Relaxed structures from a DFT study of interstitial H near the interface of SiO2 on 4H-SiC(1-100)

They can include metastable forms and reference structures, such as a clean host or a free molecule. Learned potentials proposed many of the starting structures, and made any amorphous part.

A periodic cell (C160H9O138Si224, charge -1), relaxed in HSE06:
531
Lattice="12.3112 10.0772 0 -12.3112 10.0772 0 -0.1149 0.7693 25.09" pbc="T T T"
Si -4.684 5.167 0.196
Si 4.529 5.282 0.186
C -4.542 7.072 0.207
C 7.77 7.073 0.208
C -7.701 7.192 0.164
C 4.611 7.194 0.167
H -9.275 10.025 0.184
H 3.04 10.028 0.189
Si -4.683 15.245 0.196
Si 4.53 15.356 0.186
Si 1.481 5.293 0.328
C 1.494 7.183 0.253
Si 1.483 15.367 0.327
C 1.493 17.257 0.25
Si -1.561 5.144 0.37
C -1.565 7.036 0.382
Si -1.56 15.221 0.37
C -1.565 17.113 0.382
Si 3.028 2.785 1.13
C -3.158 4.54 1.142
Si -9.252 7.76 1.141
Si -6.142 7.769 1.063
Si 3.06 7.762 1.143
Si 6.17 7.771 1.065
Si -6.215 12.768 1.145
Si 3.03 12.861 1.131
C -3.158 14.617 1.141
C -6.235 14.655 1.058
C 6.077 14.654 1.061
Si -0.015 2.646 1.171
Si -3.125 2.695 1.242
C -0.008 4.534 1.186
C 3.036 4.678 1.194
Si -3.094 7.755 1.212
Si -0.027 7.759 1.198
Si 9.217 7.756 1.213
C -9.267 9.628 1.208
C -0.073 9.637 1.21
C 3.046 9.63 1.212
C -6.142 9.653 1.171
C -3.117 9.652 1.196
C 6.17 9.655 1.176
C 9.194 9.652 1.198
Si -0.013 12.724 1.172
Si -3.124 12.772 1.238
Si 6.099 12.769 1.153
C -0.007 14.611 1.187
C 3.038 14.754 1.195
Si -0.027 17.834 1.198
C -0.074 19.713 1.209
C 1.531 2.086 2.037
Si -7.718 10.279 2.031
Si 4.595 10.28 2.037
C -7.761 12.178 2.008
C 1.533 12.163 2.039
C 4.553 12.179 2.013
C -1.566 2.079 2.081
Si -10.81 10.269 2.053
Si -4.646 10.266 2.099
Si -1.586 10.262 2.109
Si 1.503 10.271 2.056
Si 7.666 10.267 2.105
Si 10.725 10.261 2.11
C -4.68 12.162 2.069
C -1.566 12.156 2.079
C 7.634 12.162 2.079
Si -6.201 5.216 2.883
Si -3.132 5.211 2.926
Si 6.109 5.218 2.88
C -6.162 7.115 2.859
C 3.054 7.138 2.928
C 6.149 7.117 2.86
Si -3.131 15.288 2.925
C 3.054 17.214 2.926
Si -0.028 5.2 2.958
Si 3.045 5.251 2.957
C -3.103 7.106 2.959
C -0.024 7.1 2.953
Si -0.026 15.275 2.959
Si 3.046 15.326 2.958
C -3.103 17.184 2.959
C -0.024 17.176 2.953
Si -1.57 2.702 3.841
Si 1.512 2.706 3.82
C -4.668 4.593 3.807
C -1.584 4.59 3.821
C 1.511 4.596 3.847
C 4.584 4.6 3.808
Si -4.649 7.733 3.818
Si -1.563 7.731 3.846
Si 1.514 7.747 3.834
Si 7.663 7.735 3.819
Si -7.708 7.75 3.789
Si 4.603 7.753 3.792
C -10.811 9.633 3.827
C -7.718 9.639 3.808
C -4.646 9.621 3.85
C 1.501 9.634 3.831
C 4.595 9.641 3.814
Si -7.743 12.786 3.8
Si -4.666 12.783 3.826
Si -1.57 12.779 3.839
Si 1.515 12.782 3.823
Si 4.571 12.786 3.806
Si 7.65 12.782 3.838
C -4.671 14.671 3.803
C -1.584 14.666 3.821
C 1.513 14.672 3.848
C 4.586 14.677 3.811
Si -1.563 17.807 3.846
Si 1.514 17.822 3.833
C -1.575 9.62 3.861
C 7.667 9.623 3.856
C 10.736 9.619 3.861
Si -0.031 0.182 4.727
C -0.03 2.08 4.71
Si -9.265 10.259 4.703
Si -6.19 10.262 4.71
Si -3.112 10.257 4.734
Si -0.03 10.261 4.731
Si 3.047 10.262 4.71
Si 6.122 10.264 4.718
Si 9.202 10.258 4.74
C -9.269 12.156 4.699
C -6.204 12.156 4.686
C -3.121 12.155 4.702
C -0.029 12.158 4.71
C 3.045 12.157 4.704
C 6.111 12.157 4.695
C 9.2 12.155 4.718
Si -4.657 5.223 5.591
Si -1.578 5.224 5.601
Si 1.502 5.227 5.62
Si 4.583 5.228 5.585
C -7.717 7.121 5.573
C -4.649 7.115 5.59
C -1.567 7.114 5.614
C 1.509 7.121 5.613
C 4.593 7.124 5.575
C 7.661 7.118 5.591
Si -4.659 15.304 5.585
Si -1.578 15.3 5.6
Si 1.504 15.3 5.624
Si 4.585 15.302 5.59
C -1.569 17.191 5.613
C 1.509 17.195 5.611
Si -0.039 2.705 6.483
C -3.11 4.592 6.48
C -0.046 4.595 6.497
C 3.048 4.596 6.494
Si -6.183 7.742 6.475
Si -3.111 7.74 6.49
Si -0.034 7.744 6.509
Si 3.054 7.744 6.49
Si 6.127 7.747 6.477
C -9.269 9.627 6.477
C -6.187 9.629 6.477
C -3.108 9.627 6.497
C -0.034 9.631 6.502
C 3.043 9.632 6.486
C 6.125 9.633 6.486
C 9.209 9.631 6.505
Si -9.275 12.781 6.47
Si -6.197 12.78 6.454
Si -3.12 12.782 6.47
Si -0.039 12.781 6.485
Si 3.041 12.78 6.479
Si 6.118 12.779 6.466
Si 9.205 12.78 6.492
C -6.198 14.669 6.46
C -3.117 14.672 6.474
C -0.047 14.671 6.498
C 3.05 14.672 6.498
C 6.117 14.667 6.467
Si -3.11 17.821 6.491
Si -0.034 17.815 6.506
Si 3.055 17.815 6.487
C -0.034 19.704 6.497
C -7.731 12.152 7.319
C -4.66 12.155 7.338
C 4.585 12.157 7.333
C 7.662 12.155 7.349
C -1.563 2.084 7.39
C 1.492 2.076 7.353
Si -10.809 10.258 7.375
Si -7.729 10.256 7.352
Si -4.649 10.26 7.366
Si -1.573 10.265 7.387
Si 1.503 10.266 7.388
Si 4.583 10.264 7.367
Si 7.666 10.263 7.375
Si 10.748 10.263 7.396
C -1.589 12.162 7.351
C 1.496 12.158 7.36
C -6.172 7.114 8.24
C 6.135 7.118 8.242
Si -6.199 15.303 8.229
Si 6.116 15.298 8.238
Si -3.109 5.223 8.26
Si -0.054 5.226 8.281
Si 3.046 5.225 8.281
C -3.109 7.115 8.261
C -0.041 7.119 8.289
C 3.055 7.119 8.273
Si -3.114 15.31 8.254
Si -0.054 15.299 8.285
Si 3.051 15.295 8.291
C -3.11 17.201 8.262
C -0.043 17.192 8.285
C 3.058 17.191 8.269
Si 1.481 2.694 9.122
C -4.658 4.592 9.092
C 1.483 4.584 9.144
Si -7.694 7.723 9.145
Si -4.644 7.743 9.148
Si 4.615 7.738 9.147
Si 7.667 7.75 9.149
C -7.723 9.61 9.114
C -4.642 9.628 9.134
C 4.589 9.62 9.128
C 7.675 9.633 9.143
Si -7.729 12.779 9.071
Si -4.666 12.782 9.107
Si -1.607 12.796 9.123
Si 1.489 12.775 9.139
Si 4.582 12.784 9.098
Si 7.659 12.782 9.119
C -4.666 14.671 9.083
Si -1.562 2.708 9.179
C -1.587 4.599 9.202
C 4.6 4.591 9.159
Si -1.592 7.742 9.178
Si 1.509 7.751 9.162
C -10.815 9.623 9.15
C -1.575 9.627 9.16
C 1.496 9.639 9.168
C 10.754 9.633 9.17
C -1.602 14.687 9.194
C 1.485 14.666 9.152
C 4.608 14.674 9.17
Si -1.586 17.82 9.179
Si 1.509 17.81 9.155
C -9.267 12.118 9.901
C -6.216 12.141 9.942
Si -9.257 10.22 10.002
Si -6.192 10.257 9.983
Si -3.107 10.271 10.033
Si 3.061 10.253 10.037
Si 6.122 10.268 9.998
Si 9.214 10.271 10.041
C 6.114 12.148 9.951
C -3.141 12.154 9.993
C -0.106 12.187 10.002
C 3.07 12.157 9.96
C 9.197 12.153 10.008
C -0.017 2.09 10.1
Si -0.055 10.267 10.077
Si -0.026 20.339 10.081
Si -4.667 5.228 10.841
Si -4.669 15.31 10.83
Si 1.478 5.233 10.912
C -7.648 7.106 10.927
C -4.636 7.129 10.929
C 1.514 7.121 10.933
C 4.665 7.108 10.926
C 7.676 7.131 10.928
Si 1.492 15.295 10.93
C 1.515 17.192 10.928
Si -1.602 5.247 11.008
Si 4.643 5.219 10.97
C -1.615 7.134 10.978
Si -1.596 15.325 11.011
Si 4.641 15.283 10.993
C -1.605 17.22 10.981
H 1.411 11.42 11.192
Si -9.281 12.771 11.598
C 3.03 4.58 11.729
C -6.181 9.671 11.748
Si -6.255 12.749 11.692
Si 6.073 12.748 11.71
C -3.192 4.559 11.774
Si -0.052 7.745 11.799
Si 3.114 7.699 11.776
Si -6.14 7.795 11.829
Si 6.173 7.81 11.826
C -9.241 9.563 11.779
C 3.085 9.557 11.813
C -3.102 9.69 11.821
C 6.136 9.678 11.762
C 9.223 9.69 11.827
Si -3.122 12.754 11.766
Si -0.086 12.805 11.824
Si 3.026 12.776 11.769
Si 9.212 12.758 11.78
C -6.11 14.62 11.835
C -3.199 14.635 11.764
C 3.034 14.666 11.767
Si -0.033 17.823 11.802
Si 3.107 17.761 11.774
Si -0.014 2.745 11.915
C -0.051 4.639 11.916
Si -3.145 7.815 11.861
C -0.049 9.585 11.88
C 6.217 14.625 11.853
C -0.048 14.703 11.919
Si -3.138 17.892 11.861
C -0.02 19.692 11.877
C 1.474 11.901 12.184
C 1.613 2.044 12.642
Si -7.726 10.274 12.633
Si -4.671 10.328 12.65
C -7.803 12.164 12.573
C -4.724 12.193 12.61
C 4.567 12.18 12.63
C 7.621 12.195 12.619
C -1.573 2.08 12.701
Si -10.741 10.215 12.676
Si 1.555 10.178 12.713
Si 4.594 10.301 12.679
Si 7.649 10.333 12.657
C -1.608 12.149 12.68
Si -1.555 10.276 12.782
Si 10.763 10.286 12.781
O -3.609 4.949 13.123
O -3.623 15.013 13.118
O 3.284 6.912 13.223
O 3.283 17.015 13.223
O -0.098 7.083 13.3
O -0.092 17.156 13.294
Si 2.982 5.327 13.432
O -5.915 7.503 13.459
O 6.391 7.504 13.454
O -3.335 7.575 13.496
Si -5.162 14.516 13.492
Si 7.165 14.519 13.523
Si 3.03 15.403 13.477
O -3.337 17.639 13.492
Si 0.072 5.495 13.604
Si 0.112 15.563 13.614
H -1.646 2.472 13.724
H -1.636 12.564 13.696
O 2.121 2.515 13.925
O -5.004 12.906 13.851
O 7.355 12.908 13.857
H -7.685 9.83 14.041
H 4.645 9.809 14.072
Si -8.551 12.851 14.108
O 1.557 5.239 14.171
O -10.574 9.72 14.21
O -4.705 9.734 14.169
O 1.723 9.655 14.228
O 7.624 9.727 14.173
O 2.372 12.77 14.225
Si 3.911 12.938 14.229
O 1.591 15.377 14.202
O 3.991 4.396 14.308
Si -4.645 8.109 14.327
Si 7.664 8.104 14.319
O 4.188 14.611 14.288
O -1.475 9.831 14.364
O 10.832 9.83 14.358
O -0.915 5.083 14.814
O -5.692 15.193 14.822
O -0.894 15.16 14.813
O -5.603 5.085 14.899
O -8.104 12.17 15.477
O 4.658 12.311 15.517
Si 1.79 8.986 15.682
O 2.824 17.841 15.745
Si 1.785 19.089 15.657
O 2.819 7.723 15.771
O 7.674 7.834 15.914
O -4.623 7.857 15.926
Si -1.091 9.425 15.889
Si -1.106 19.502 15.885
O 0.26 8.523 15.992
O 0.259 18.621 15.962
Si -0.933 4.7 16.382
O -7.165 6.468 16.45
Si -0.905 14.759 16.377
Si -6.163 15.234 16.361
Si 6.167 15.28 16.415
O -1.272 3.121 16.481
O 5.122 6.405 16.486
O -1.247 13.182 16.473
O -2.327 8.71 16.614
O -2.334 18.77 16.608
O -10.002 10.115 16.737
O 2.342 10.099 16.735
Si 4.025 7.52 16.846
Si -8.282 7.55 16.82
O -0.753 10.707 16.787
O 11.529 10.716 16.782
Si -8.077 12.924 16.908
Si 4.351 12.951 16.958
O -6.784 13.863 16.952
O 2.996 3.863 17.111
O 0.504 4.935 17.126
O -2.099 5.492 17.146
O 4.67 9.014 17.098
O -7.656 9.053 17.083
O 3.036 13.886 17.099
O 0.531 14.988 17.124
O -2.097 15.537 17.132
O -4.792 5.348 17.231
Si -3.774 8.381 17.241
Si 8.524 8.359 17.227
O 5.55 13.998 17.186
O -4.803 15.318 17.178
Si -0.589 2.045 17.472
Si -0.565 12.114 17.472
O 0.962 2.431 17.71
Si -8.695 10.166 17.705
Si 3.646 10.158 17.703
O 0.979 12.489 17.74
Si 1.569 3.928 17.838
Si 1.611 13.977 17.818
O 4.256 11.64 17.921
O -8.098 11.659 17.921
Si -3.45 5.578 18.029
O 7.8 9.638 17.97
O -4.513 9.658 17.974
Si -3.466 15.608 17.987
O 3.296 7.106 18.238
O 3.298 17.203 18.209
O -3.627 17.213 18.314
O -3.581 7.186 18.358
O -1.243 2.137 18.937
O -1.247 12.206 18.928
O -3.426 14.454 19.144
O -3.404 4.395 19.16
O -9.098 9.616 19.176
O 3.228 9.613 19.176
O 1.828 4.328 19.379
O 1.864 14.403 19.363
Si -8.954 8.039 19.544
Si -4.285 10.222 19.509
Si 8.029 10.217 19.501
Si 3.358 8.041 19.559
O 9.598 9.805 19.646
O -2.717 9.814 19.653
O -4.417 11.881 19.792
O 7.903 11.881 19.776
O -7.484 7.797 20.156
O 4.826 7.794 20.174
Si -3.741 13.345 20.311
Si 8.568 13.348 20.31
O -0.602 8.19 20.365
O -0.598 18.262 20.359
Si -1.019 2.177 20.538
O 2.096 7.656 20.465
O -5.293 9.334 20.48
O 7.021 9.335 20.477
Si -1.012 12.257 20.525
O 2.1 17.725 20.452
Si -1.629 9.399 20.765
Si 1.24 14.427 20.848
Si -1.626 19.468 20.762
Si 1.219 4.355 20.872
O 0.202 3.109 21.023
O 0.421 5.763 21.045
O 0.217 13.184 20.998
O 0.433 15.832 21.027
O -2.398 2.811 21.09
Si 0.631 7.372 21.069
Si -6.195 8.088 21.077
Si 6.12 8.091 21.083
O -0.772 10.746 21.069
O 11.539 10.741 21.066
O -2.388 12.897 21.081
Si 0.637 17.439 21.06
O -5.373 6.696 21.256
O 6.944 6.7 21.26
O -4.516 14.277 21.433
O 7.789 14.274 21.433
O 2.446 14.234 21.95
O 2.44 4.159 21.954
O -2.616 8.979 21.966
O 9.698 8.976 21.963
Si -4.51 5.658 22.169
Si -4.504 15.737 22.17
O -3.07 6.434 22.362
O -3.064 16.51 22.365
O -6.821 8.36 22.537
O 5.502 8.369 22.545
O 0.641 7.901 22.583
O 0.646 17.971 22.574
Si -2.928 7.894 23.084
O -9.374 8.981 23.14
O 2.941 8.979 23.14
Si -2.924 17.971 23.085
Si 2.741 4.516 23.503
Si 2.743 14.59 23.499
Si -7.835 8.936 23.628
Si 4.478 8.94 23.631
O -4.993 5.474 23.72
Si 1.411 8.795 23.663
O -11.553 10.296 23.702
O 0.765 10.302 23.706
O -4.992 15.552 23.719
Si 1.407 18.867 23.659
O 4.09 5.426 23.767
O -7.342 10.498 23.755
O 4.965 10.504 23.762
O 4.091 15.501 23.767
O 1.456 5.424 23.92
O -4.301 8.24 23.927
O 8.016 8.241 23.928
O -1.817 10.945 23.917
O 10.49 10.945 23.916
O -4.663 10.979 23.881
O 7.646 10.978 23.884
O 1.458 15.498 23.919
H -1.626 5.5 24.049
H -1.623 15.577 24.049
O -1.657 8.112 24.068
O -1.652 18.191 24.068
Si -0.332 1.032 24.584
O 2.857 3.269 24.574
Si -0.329 11.113 24.585
Si -6.138 11.196 24.572
Si 6.173 11.198 24.577
Si -3.24 11.284 24.623
Si 9.068 11.284 24.625
O 2.86 13.345 24.575
O -0.094 2.649 24.783
O -0.092 12.729 24.784
O -6.354 12.803 24.757
O 5.962 12.805 24.764
O -3.229 12.904 24.828
O 9.08 12.903 24.832
